Relaxed structures from a DFT study of F at the coincidence interface of Rh(111) with N-terminated TiN(111)

They can include metastable forms and reference structures, such as a clean host or a free molecule. Learned potentials proposed many of the starting structures, and made any amorphous part.

A periodic cell (FN52Rh95Ti39), relaxed in r2SCAN with the first 42 atoms held:
187
Lattice="10.7495 0 0 -5.3747 9.3093 0 -5.3747 3.1031 21.6533" pbc="T T T"
Ti 5.374 3.112 17.783
Ti -2.484 3.81 17.783
Ti 0.38 4.551 17.793
Ti 3.301 5.223 17.793
Ti -4.519 5.936 17.786
Ti -1.626 6.723 17.834
Ti 1.259 7.416 17.793
Ti -6.606 8.067 17.834
Ti -0.823 9.596 17.786
Ti -8.7 10.267 17.783
Ti -5.842 10.967 17.786
Ti -2.952 11.709 17.834
Ti -3.728 8.833 17.927
N 0.761 2.892 18.72
N 3.7 3.566 18.724
N -1.254 5.034 18.724
N 1.647 5.73 18.673
N -6.202 6.382 18.72
N -0.368 7.916 18.72
N 2.494 8.59 18.724
N -3.282 7.118 18.843
N -5.437 9.304 18.843
N -2.466 10.077 18.843
N -4.146 4.289 18.853
N 0.416 10.743 18.853
N -7.455 11.467 18.853
Rh -2.357 3.338 20.601
Rh 0.396 3.372 20.629
Rh 3.08 3.438 20.626
Rh -5.03 3.458 20.601
Rh -1.055 5.634 20.626
Rh -6.436 5.826 20.629
Rh -3.788 5.757 20.551
Rh -2.447 7.959 20.623
Rh 0.23 7.992 20.629
Rh -7.835 8.117 20.626
Rh -5.126 8.16 20.623
Rh -1.035 10.319 20.551
Rh -9.172 10.393 20.601
Rh -6.362 10.422 20.551
Rh -3.612 10.38 20.623
Rh 1.647 5.73 20.652
Rh 0.294 1.844 1.137
Rh 2.981 1.81 1.139
Rh 1.616 4.145 1.132
Rh -2.393 6.517 1.136
Rh 0.311 6.531 1.13
Rh 3.028 6.464 1.132
Rh 5.684 6.474 1.136
Rh -1.023 8.828 1.137
Rh 4.368 8.815 1.135
Rh 5.688 1.826 1.161
Rh 8.37 1.841 1.16
Rh 4.328 4.122 1.156
Rh -1.061 4.194 1.153
Rh 7.018 4.159 1.161
Rh -3.724 8.819 1.159
Rh 1.69 8.822 1.155
Rh -1.029 1.042 3.33
Rh 1.65 1.048 3.328
Rh 4.334 1.049 3.341
Rh 7.036 1.04 3.35
Rh -2.368 3.379 3.342
Rh 0.315 3.378 3.329
Rh 2.989 3.378 3.339
Rh -3.712 5.708 3.331
Rh -1.027 5.709 3.339
Rh 1.655 5.704 3.327
Rh 4.341 5.704 3.32
Rh -5.061 8.028 3.329
Rh -2.376 8.032 3.326
Rh 0.311 8.025 3.322
Rh 3.004 8.021 3.336
Rh 5.684 3.38 3.351
Rh -1.032 2.575 5.529
Rh 1.652 2.583 5.534
Rh 4.343 2.58 5.535
Rh 7.032 2.585 5.529
Rh -2.37 4.91 5.538
Rh 0.312 4.913 5.519
Rh 3.006 4.915 5.52
Rh 5.698 4.912 5.515
Rh -3.711 7.246 5.536
Rh 4.353 7.244 5.526
Rh -1.028 7.253 5.524
Rh 1.657 7.25 5.522
Rh -5.06 9.561 5.538
Rh -2.375 9.574 5.531
Rh 0.311 9.578 5.521
Rh 3 9.572 5.532
Rh 8.393 1.743 7.738
Rh 0.335 1.758 7.735
Rh 2.994 1.818 7.737
Rh 5.66 1.814 7.729
Rh -0.999 4.09 7.713
Rh 1.668 4.142 7.704
Rh 7.084 4.121 7.723
Rh 4.368 4.16 7.692
Rh -2.371 6.44 7.73
Rh 0.308 6.451 7.702
Rh 3.006 6.472 7.705
Rh 5.717 6.451 7.677
Rh -3.728 8.77 7.724
Rh -1.072 8.784 7.725
Rh 1.618 8.778 7.705
Rh 4.347 8.756 7.73
Rh -2.267 3.186 9.924
Rh 0.412 3.289 9.889
Rh 5.756 3.405 9.857
Rh 3.102 3.469 9.892
Rh -0.995 5.572 9.887
Rh 1.652 5.689 9.87
Rh 4.362 5.768 9.869
Rh -2.419 7.934 9.885
Rh 0.205 7.976 9.897
Rh 2.855 8.05 9.892
Rh -6.353 10.212 9.923
Rh -3.642 10.314 9.921
Rh 1.551 10.331 9.89
Rh -3.595 5.531 9.984
Rh -1.041 10.409 9.964
F -5.167 7.681 10.183
N -2.056 2.219 11.737
N -4.176 4.362 11.684
N -3.231 7.177 11.665
N -5.417 9.513 11.695
N -2.499 10.057 11.679
N 0.388 10.721 11.688
N 0.792 2.913 11.816
N 3.662 3.567 11.816
N -1.254 5.096 11.815
N 4.454 6.359 11.792
N -0.405 7.913 11.807
N 2.519 8.598 11.794
N 1.639 5.75 11.853
Ti -4.999 7.715 12.283
Ti 7.005 2.66 12.626
Ti 4.116 1.889 12.725
Ti -0.853 3.424 12.71
Ti 2.037 4.074 12.735
Ti 4.924 4.751 12.73
Ti -0.012 6.257 12.737
Ti -2.082 8.377 12.749
Ti 0.857 9.087 12.692
Ti -7.023 9.864 12.737
Ti -2.935 5.543 12.762
Ti 2.89 6.944 12.754
Ti -4.139 10.549 12.758
N 5.373 3.115 14.037
N -2.504 3.844 14.045
N -4.56 5.997 14.038
N -6.596 8.14 14.031
N -3.748 8.845 14.022
N 2.052 10.29 14.037
N 2.469 2.398 14.083
N 0.398 4.557 14.103
N 3.293 5.264 14.099
N -1.672 6.712 14.073
N 1.23 7.426 14.093
N -0.852 9.571 14.062
N -5.799 11.009 14.079
Ti -4.149 4.289 15.25
Ti -6.171 6.464 15.235
Ti 0.415 10.763 15.235
Ti 0.794 2.868 15.279
Ti 3.714 3.573 15.269
Ti -1.281 5.048 15.271
Ti 1.652 5.748 15.271
Ti -3.336 7.201 15.257
Ti -0.433 7.916 15.269
Ti 2.478 8.635 15.264
Ti -5.375 9.297 15.255
Ti -2.498 10.048 15.296
Ti -7.465 11.492 15.251
N 2.055 4.068 16.443
N -0.015 6.225 16.441
N 2.893 6.942 16.43
N -3.732 2.636 16.471
N -0.848 3.35 16.461
N 4.964 4.783 16.452
N -2.913 5.497 16.464
N -4.965 7.657 16.49
N -2.092 8.371 16.492
N 0.82 9.094 16.458
N -7.042 9.803 16.461
N -4.144 10.501 16.491
N -1.244 11.227 16.474

A slab (FN52Rh96Ti39), relaxed in r2SCAN with the first 42 atoms held:
188
Lattice="10.7495 0 0 -5.3747 9.3093 0 0 0 32.72" pbc="T T F"
Ti 4.55 0.288 12.48
Ti 7.422 0.958 12.477
Ti -0.469 1.658 12.48
Ti 2.421 2.4 12.529
Ti 5.373 3.112 12.477
Ti 8.263 3.81 12.477
Ti 0.378 4.551 12.488
Ti 3.299 5.223 12.488
Ti 6.228 5.936 12.48
Ti -1.627 6.724 12.529
Ti 1.257 7.416 12.488
Ti 4.141 8.067 12.529
Ti -3.73 8.833 12.622
N 0.759 2.892 13.415
N 3.698 3.566 13.418
N -1.256 5.034 13.418
N 1.645 5.73 13.367
N 4.545 6.382 13.415
N -0.37 7.916 13.415
N 2.493 8.59 13.418
N 2.907 0.768 13.537
N 5.789 1.435 13.547
N 8.667 2.158 13.547
N 6.601 4.289 13.547
N -3.284 7.118 13.537
N 5.31 9.304 13.537
Rh 4.339 1.011 15.246
Rh 9.76 1.114 15.246
Rh 6.96 5.757 15.246
Rh 1.761 1.071 15.317
Rh 6.95 1.084 15.296
Rh 8.39 3.339 15.296
Rh 0.394 3.373 15.324
Rh 3.078 3.438 15.32
Rh 5.717 3.459 15.296
Rh -1.057 5.635 15.32
Rh 1.645 5.73 15.347
Rh 4.311 5.826 15.324
Rh -2.448 7.959 15.317
Rh 0.228 7.992 15.324
Rh 2.913 8.118 15.32
Rh 5.621 8.16 15.317
F 4.943 4.776 3.86
Ti 4.949 4.774 5.624
N 3.699 3.566 6.376
N 6.622 4.296 6.374
N 4.537 6.462 6.378
N 2.899 0.727 6.537
N 5.781 1.432 6.514
N 8.662 2.15 6.525
N 0.827 2.871 6.526
N -1.272 5.025 6.526
N 1.643 5.725 6.509
N -3.319 7.169 6.526
N -0.426 7.88 6.527
N 2.477 8.572 6.526
N 5.372 9.294 6.536
Ti 6.988 2.667 7.24
Ti 2.109 4.063 7.244
Ti 2.924 6.877 7.246
Ti 9.088 0.475 7.284
Ti 1.235 1.194 7.294
Ti 4.142 1.962 7.254
Ti -0.837 3.349 7.276
Ti -2.964 5.482 7.255
Ti -0.021 6.204 7.285
Ti 5.758 7.59 7.262
Ti -2.074 8.368 7.307
Ti 0.83 9.06 7.287
N 4.535 0.231 8.832
N 7.438 0.937 8.817
N -0.421 1.667 8.818
N 2.483 2.403 8.797
N 8.232 3.828 8.787
N 0.386 4.537 8.817
N -1.659 6.698 8.832
N 1.218 7.403 8.82
N 4.137 8.089 8.798
N -3.719 8.847 8.845
N 5.375 3.046 8.857
N 3.242 5.269 8.858
N 6.239 6.017 8.871
Ti 5.793 1.424 9.934
Ti 8.66 2.149 9.927
Ti 0.798 2.884 9.929
Ti 3.727 3.58 9.871
Ti 6.567 4.298 9.862
Ti -1.284 5.034 9.938
Ti 1.637 5.729 9.918
Ti 4.543 6.405 9.865
Ti -0.414 7.884 9.938
Ti 2.498 8.589 9.937
Ti 2.89 0.72 9.973
Ti -3.319 7.174 9.976
Ti -5.361 9.307 9.971
N -0.847 3.337 11.141
N 2.051 4.051 11.126
N 4.96 4.772 11.128
N -0.027 6.209 11.137
N 2.891 6.924 11.127
N 9.085 0.483 11.155
N 1.233 1.19 11.181
N 4.132 1.913 11.161
N 7.022 2.627 11.157
N -2.91 5.485 11.163
N 5.787 7.652 11.188
N -2.08 8.372 11.198
N 0.823 9.071 11.156
Rh 0.304 0.336 17.485
Rh 3.02 0.28 17.485
Rh 5.676 0.287 17.488
Rh 8.349 0.324 17.489
Rh -1.03 2.632 17.488
Rh 1.682 2.632 17.504
Rh 4.361 2.629 17.488
Rh 7.02 2.627 17.512
Rh -2.397 4.929 17.488
Rh 0.308 4.948 17.508
Rh 2.992 4.963 17.508
Rh 5.665 4.963 17.487
Rh -1.056 7.248 17.504
Rh -3.761 7.265 17.485
Rh 1.637 7.281 17.508
Rh 4.311 7.312 17.505
Rh 0.303 1.846 19.678
Rh 2.991 1.847 19.688
Rh 5.676 1.85 19.679
Rh 8.365 1.852 19.68
Rh -1.045 4.178 19.683
Rh 1.646 4.175 19.694
Rh 4.335 4.178 19.683
Rh 7.019 4.18 19.679
Rh -2.391 6.507 19.688
Rh 0.298 6.508 19.694
Rh 2.992 6.509 19.694
Rh 5.68 6.51 19.678
Rh -3.729 8.833 19.68
Rh -1.047 8.834 19.679
Rh 1.646 8.836 19.684
Rh 4.336 8.837 19.689
Rh 1.647 1.077 21.891
Rh 4.337 1.073 21.889
Rh 7.023 1.077 21.892
Rh 9.709 1.08 21.889
Rh 0.301 3.407 21.887
Rh 2.992 3.402 21.891
Rh 5.678 3.401 21.892
Rh 8.363 3.404 21.892
Rh -1.042 5.73 21.891
Rh 1.647 5.731 21.891
Rh 4.332 5.727 21.887
Rh 7.018 5.73 21.889
Rh -2.384 8.057 21.891
Rh 0.307 8.058 21.888
Rh 2.991 8.06 21.892
Rh 5.677 8.058 21.891
Rh 0.303 0.301 24.069
Rh 2.989 0.299 24.069
Rh 5.678 0.299 24.069
Rh 8.367 0.301 24.07
Rh -1.042 2.629 24.069
Rh 1.644 2.627 24.068
Rh 4.332 2.624 24.07
Rh 7.02 2.627 24.071
Rh -2.389 4.957 24.07
Rh 0.3 4.956 24.073
Rh 2.988 4.953 24.073
Rh 5.674 4.954 24.069
Rh -3.731 7.282 24.069
Rh -1.042 7.283 24.069
Rh 1.647 7.283 24.073
Rh 4.333 7.281 24.069
Rh 0.304 1.852 26.222
Rh 2.993 1.851 26.222
Rh 5.68 1.853 26.223
Rh 8.366 1.852 26.224
Rh -1.04 4.178 26.224
Rh 1.649 4.178 26.222
Rh 4.337 4.179 26.223
Rh 7.023 4.178 26.223
Rh -2.384 6.505 26.222
Rh 0.304 6.507 26.222
Rh 2.993 6.507 26.222
Rh 5.68 6.506 26.222
Rh -3.726 8.834 26.222
Rh -1.038 8.834 26.222
Rh 1.648 8.835 26.224
Rh 4.336 8.835 26.222

A slab (N52Rh96Ti39), relaxed in r2SCAN with the first 42 atoms held:
187
Lattice="10.7495 0 0 -5.3747 9.3093 0 0 0 32.72" pbc="T T F"
Ti 4.55 0.288 12.48
Ti 7.422 0.958 12.477
Ti -0.469 1.658 12.48
Ti 2.421 2.4 12.529
Ti 5.373 3.112 12.477
Ti 8.263 3.81 12.477
Ti 0.378 4.551 12.488
Ti 3.299 5.223 12.488
Ti 6.228 5.936 12.48
Ti -1.627 6.724 12.529
Ti 1.257 7.416 12.488
Ti 4.141 8.067 12.529
Ti -3.73 8.833 12.622
N 0.759 2.892 13.415
N 3.698 3.566 13.418
N -1.256 5.034 13.418
N 1.645 5.73 13.367
N 4.545 6.382 13.415
N -0.37 7.916 13.415
N 2.493 8.59 13.418
N 2.907 0.768 13.537
N 5.789 1.435 13.547
N 8.667 2.158 13.547
N 6.601 4.289 13.547
N -3.284 7.118 13.537
N 5.31 9.304 13.537
Rh 4.339 1.011 15.246
Rh 9.76 1.114 15.246
Rh 6.96 5.757 15.246
Rh 1.761 1.071 15.317
Rh 6.95 1.084 15.296
Rh 8.39 3.339 15.296
Rh 0.394 3.373 15.324
Rh 3.078 3.438 15.32
Rh 5.717 3.459 15.296
Rh -1.057 5.635 15.32
Rh 1.645 5.73 15.347
Rh 4.311 5.826 15.324
Rh -2.448 7.959 15.317
Rh 0.228 7.992 15.324
Rh 2.913 8.118 15.32
Rh 5.621 8.16 15.317
Ti 4.951 4.775 5.746
N 3.714 3.583 6.379
N 6.602 4.3 6.377
N 4.545 6.442 6.381
N 2.908 0.737 6.532
N 5.782 1.429 6.512
N 8.653 2.147 6.521
N 0.828 2.881 6.523
N -1.285 5.028 6.523
N 1.639 5.726 6.508
N -3.316 7.172 6.524
N -0.426 7.881 6.521
N 2.481 8.559 6.523
N 5.38 9.289 6.532
Ti 9.091 0.47 7.294
Ti 1.239 1.2 7.304
Ti 4.15 1.941 7.285
Ti 6.994 2.642 7.271
Ti -0.844 3.35 7.287
Ti 2.084 4.071 7.274
Ti -2.95 5.499 7.286
Ti -0.03 6.207 7.299
Ti 2.903 6.881 7.278
Ti 5.778 7.61 7.293
Ti -2.067 8.374 7.319
Ti 0.832 9.052 7.301
N 4.535 0.234 8.812
N 7.439 0.941 8.798
N -0.42 1.668 8.804
N 2.482 2.403 8.785
N 5.377 3.043 8.849
N 8.234 3.826 8.775
N 0.39 4.535 8.8
N -1.66 6.696 8.812
N 1.221 7.402 8.801
N 4.138 8.09 8.787
N -3.722 8.846 8.826
N 3.239 5.271 8.85
N 6.241 6.019 8.864
Ti 5.793 1.426 9.946
Ti 8.661 2.152 9.936
Ti 0.8 2.879 9.937
Ti 3.729 3.579 9.884
Ti 6.568 4.296 9.876
Ti -1.281 5.029 9.947
Ti 1.639 5.73 9.93
Ti 4.544 6.404 9.878
Ti -0.414 7.886 9.944
Ti 2.499 8.597 9.946
Ti 2.885 0.719 9.98
Ti -3.318 7.172 9.985
Ti -5.365 9.306 9.976
N -0.846 3.337 11.141
N 2.052 4.052 11.126
N 4.96 4.772 11.13
N -0.026 6.21 11.135
N 2.89 6.924 11.126
N 9.085 0.483 11.157
N 1.233 1.19 11.181
N 4.131 1.913 11.16
N 7.022 2.628 11.159
N -2.908 5.484 11.163
N 5.787 7.651 11.187
N -2.079 8.37 11.195
N 0.823 9.071 11.153
Rh 0.304 0.336 17.483
Rh 3.019 0.281 17.483
Rh 5.675 0.288 17.485
Rh 8.349 0.324 17.487
Rh -1.03 2.633 17.486
Rh 1.682 2.633 17.502
Rh 4.361 2.63 17.486
Rh 7.02 2.628 17.509
Rh -2.397 4.93 17.485
Rh 0.308 4.949 17.506
Rh 2.992 4.964 17.506
Rh 5.666 4.964 17.485
Rh -1.056 7.249 17.502
Rh -3.761 7.266 17.483
Rh 1.637 7.281 17.506
Rh 4.311 7.312 17.503
Rh 0.303 1.848 19.674
Rh 2.991 1.848 19.684
Rh 5.676 1.852 19.675
Rh 8.365 1.853 19.676
Rh -1.045 4.179 19.679
Rh 1.646 4.176 19.691
Rh 4.335 4.179 19.68
Rh 7.019 4.181 19.675
Rh -2.39 6.508 19.684
Rh 0.298 6.51 19.69
Rh 2.992 6.511 19.691
Rh 5.68 6.511 19.674
Rh -3.729 8.835 19.677
Rh -1.047 8.836 19.675
Rh 1.646 8.837 19.68
Rh 4.336 8.838 19.685
Rh 1.647 1.078 21.886
Rh 4.337 1.075 21.884
Rh 7.023 1.079 21.887
Rh 9.709 1.081 21.884
Rh 0.301 3.408 21.882
Rh 2.992 3.404 21.886
Rh 5.678 3.403 21.886
Rh 8.363 3.406 21.887
Rh -1.042 5.732 21.886
Rh 1.647 5.732 21.886
Rh 4.332 5.729 21.882
Rh 7.018 5.731 21.883
Rh -2.384 8.059 21.886
Rh 0.306 8.06 21.883
Rh 2.991 8.062 21.887
Rh 5.676 8.059 21.886
Rh 0.302 0.304 24.063
Rh 2.989 0.301 24.063
Rh 5.677 0.301 24.063
Rh 8.366 0.303 24.064
Rh -1.042 2.631 24.063
Rh 1.644 2.629 24.062
Rh 4.332 2.627 24.064
Rh 7.019 2.63 24.065
Rh -2.389 4.959 24.064
Rh 0.299 4.959 24.067
Rh 2.988 4.955 24.067
Rh 5.674 4.957 24.063
Rh -3.732 7.285 24.063
Rh -1.042 7.286 24.062
Rh 1.647 7.285 24.067
Rh 4.333 7.284 24.063
Rh 0.304 1.854 26.216
Rh 2.993 1.854 26.216
Rh 5.68 1.855 26.217
Rh 8.365 1.855 26.218
Rh -1.04 4.181 26.218
Rh 1.649 4.18 26.216
Rh 4.337 4.181 26.217
Rh 7.023 4.18 26.217
Rh -2.384 6.508 26.216
Rh 0.304 6.509 26.216
Rh 2.993 6.509 26.216
Rh 5.679 6.508 26.216
Rh -3.726 8.836 26.216
Rh -1.039 8.837 26.216
Rh 1.648 8.838 26.218
Rh 4.335 8.838 26.216

A slab (FN52Rh96Ti39), relaxed in r2SCAN with the first 42 atoms held:
188
Lattice="10.7495 0 0 -5.3747 9.3093 0 0 0 32.72" pbc="T T F"
Ti 4.55 0.288 12.48
Ti 7.422 0.958 12.477
Ti -0.469 1.658 12.48
Ti 2.421 2.4 12.529
Ti 5.373 3.112 12.477
Ti 8.263 3.81 12.477
Ti 0.378 4.551 12.488
Ti 3.299 5.223 12.488
Ti 6.228 5.936 12.48
Ti -1.627 6.724 12.529
Ti 1.257 7.416 12.488
Ti 4.141 8.067 12.529
Ti -3.73 8.833 12.622
N 0.759 2.892 13.415
N 3.698 3.566 13.418
N -1.256 5.034 13.418
N 1.645 5.73 13.367
N 4.545 6.382 13.415
N -0.37 7.916 13.415
N 2.493 8.59 13.418
N 2.907 0.768 13.537
N 5.789 1.435 13.547
N 8.667 2.158 13.547
N 6.601 4.289 13.547
N -3.284 7.118 13.537
N 5.31 9.304 13.537
Rh 4.339 1.011 15.246
Rh 9.76 1.114 15.246
Rh 6.96 5.757 15.246
Rh 1.761 1.071 15.317
Rh 6.95 1.084 15.296
Rh 8.39 3.339 15.296
Rh 0.394 3.373 15.324
Rh 3.078 3.438 15.32
Rh 5.717 3.459 15.296
Rh -1.057 5.635 15.32
Rh 1.645 5.73 15.347
Rh 4.311 5.826 15.324
Rh -2.448 7.959 15.317
Rh 0.228 7.992 15.324
Rh 2.913 8.118 15.32
Rh 5.621 8.16 15.317
N 10.744 -0.001 6.517
N 2.882 0.715 6.518
N 5.776 1.433 6.506
N 8.675 2.148 6.506
N 0.817 2.861 6.507
N 3.711 3.579 6.507
N 6.607 4.301 6.506
N -1.251 5.017 6.507
N 1.645 5.73 6.5
N 4.543 6.448 6.507
N -3.317 7.166 6.517
N -0.426 7.881 6.507
N 2.475 8.595 6.506
Ti 9.091 0.48 7.276
Ti 1.231 1.195 7.285
Ti 4.124 1.907 7.276
Ti 7.02 2.627 7.264
Ti -0.836 3.346 7.268
Ti 2.057 4.058 7.265
Ti 4.949 4.774 7.268
Ti -2.906 5.494 7.276
Ti -0.009 6.209 7.264
Ti 2.886 6.923 7.265
Ti 5.779 7.639 7.285
Ti -2.076 8.356 7.285
Ti 0.82 9.07 7.268
N 4.533 0.24 8.817
N 7.434 0.955 8.804
N -0.42 1.667 8.817
N 2.467 2.384 8.817
N 5.364 3.104 8.805
N 8.26 3.822 8.805
N 0.406 4.534 8.805
N 3.3 5.255 8.805
N 6.195 5.974 8.817
N -1.664 6.691 8.816
N 1.229 7.401 8.805
N 4.132 8.115 8.816
N -3.73 8.833 8.833
Ti 5.792 1.431 9.931
Ti 8.668 2.162 9.93
Ti 0.806 2.869 9.93
Ti 3.71 3.557 9.934
Ti 6.597 4.288 9.93
Ti -1.271 5.028 9.934
Ti 1.645 5.73 9.909
Ti 4.542 6.435 9.93
Ti -0.414 7.887 9.929
Ti 2.494 8.606 9.934
Ti 10.748 0 9.968
Ti 2.88 0.712 9.969
Ti -3.319 7.17 9.968
N -0.842 3.338 11.145
N 2.056 4.056 11.124
N 4.96 4.772 11.145
N -0.011 6.211 11.125
N 2.889 6.924 11.124
N 0.817 9.08 11.146
N 9.083 0.484 11.16
N 1.233 1.186 11.185
N 4.132 1.912 11.16
N 7.019 2.627 11.16
N -2.906 5.486 11.16
N 5.786 7.645 11.185
N -2.084 8.359 11.185
Rh 0.305 0.336 17.486
Rh 3.022 0.28 17.485
Rh 5.674 0.286 17.487
Rh 8.35 0.323 17.489
Rh -1.029 2.633 17.487
Rh 1.682 2.633 17.505
Rh 4.361 2.631 17.49
Rh 7.021 2.627 17.512
Rh -2.397 4.929 17.488
Rh 0.308 4.947 17.509
Rh 2.992 4.963 17.508
Rh 5.666 4.963 17.487
Rh -1.056 7.25 17.503
Rh -3.762 7.266 17.486
Rh 1.639 7.28 17.509
Rh 4.312 7.312 17.504
Rh 0.303 1.847 19.68
Rh 2.991 1.85 19.691
Rh 5.677 1.853 19.682
Rh 8.366 1.852 19.681
Rh -1.044 4.178 19.685
Rh 1.648 4.176 19.698
Rh 4.336 4.178 19.685
Rh 7.019 4.18 19.683
Rh -2.392 6.505 19.689
Rh 0.3 6.507 19.696
Rh 2.993 6.509 19.695
Rh 5.681 6.51 19.68
Rh -3.731 8.833 19.683
Rh -1.046 8.834 19.663
Rh 1.649 8.835 19.686
Rh 4.337 8.835 19.692
Rh 1.651 1.075 21.892
Rh 4.337 1.066 21.886
Rh 7.021 1.076 21.893
Rh 9.71 1.079 21.89
Rh 0.302 3.407 21.888
Rh 2.994 3.396 21.896
Rh 5.676 3.396 21.896
Rh 8.364 3.404 21.892
Rh -1.041 5.734 21.89
Rh 1.644 5.735 21.896
Rh 4.333 5.727 21.882
Rh 7.022 5.734 21.893
Rh -2.378 8.06 21.887
Rh 0.302 8.062 21.884
Rh 2.986 8.061 21.895
Rh 5.683 8.059 21.896
Rh 0.303 0.303 24.068
Rh 2.991 0.298 24.062
Rh 5.678 0.299 24.063
Rh 8.368 0.302 24.068
Rh -1.041 2.629 24.068
Rh 1.644 2.627 24.066
Rh 4.332 2.65 24.115
Rh 7.022 2.628 24.069
Rh -2.386 4.957 24.067
Rh 0.3 4.955 24.071
Rh 2.99 4.953 24.061
Rh 5.675 4.955 24.058
Rh -3.752 7.271 24.113
Rh -1.041 7.284 24.062
Rh 1.671 7.27 24.119
Rh 4.335 7.281 24.057
Rh 2.988 1.838 26.224
Rh 5.687 1.841 26.227
Rh 0.306 1.852 26.224
Rh 8.366 1.852 26.225
Rh 4.339 4.141 26.24
Rh -1.038 4.179 26.225
Rh 1.625 4.163 26.213
Rh 7.049 4.163 26.214
Rh -2.369 6.505 26.224
Rh 0.292 6.508 26.224
Rh 2.962 6.527 26.24
Rh 5.712 6.524 26.238
Rh -3.718 8.844 26.225
Rh -1.038 8.834 26.217
Rh 1.642 8.846 26.226
Rh 4.336 8.865 26.214
F 4.333 5.738 27.802
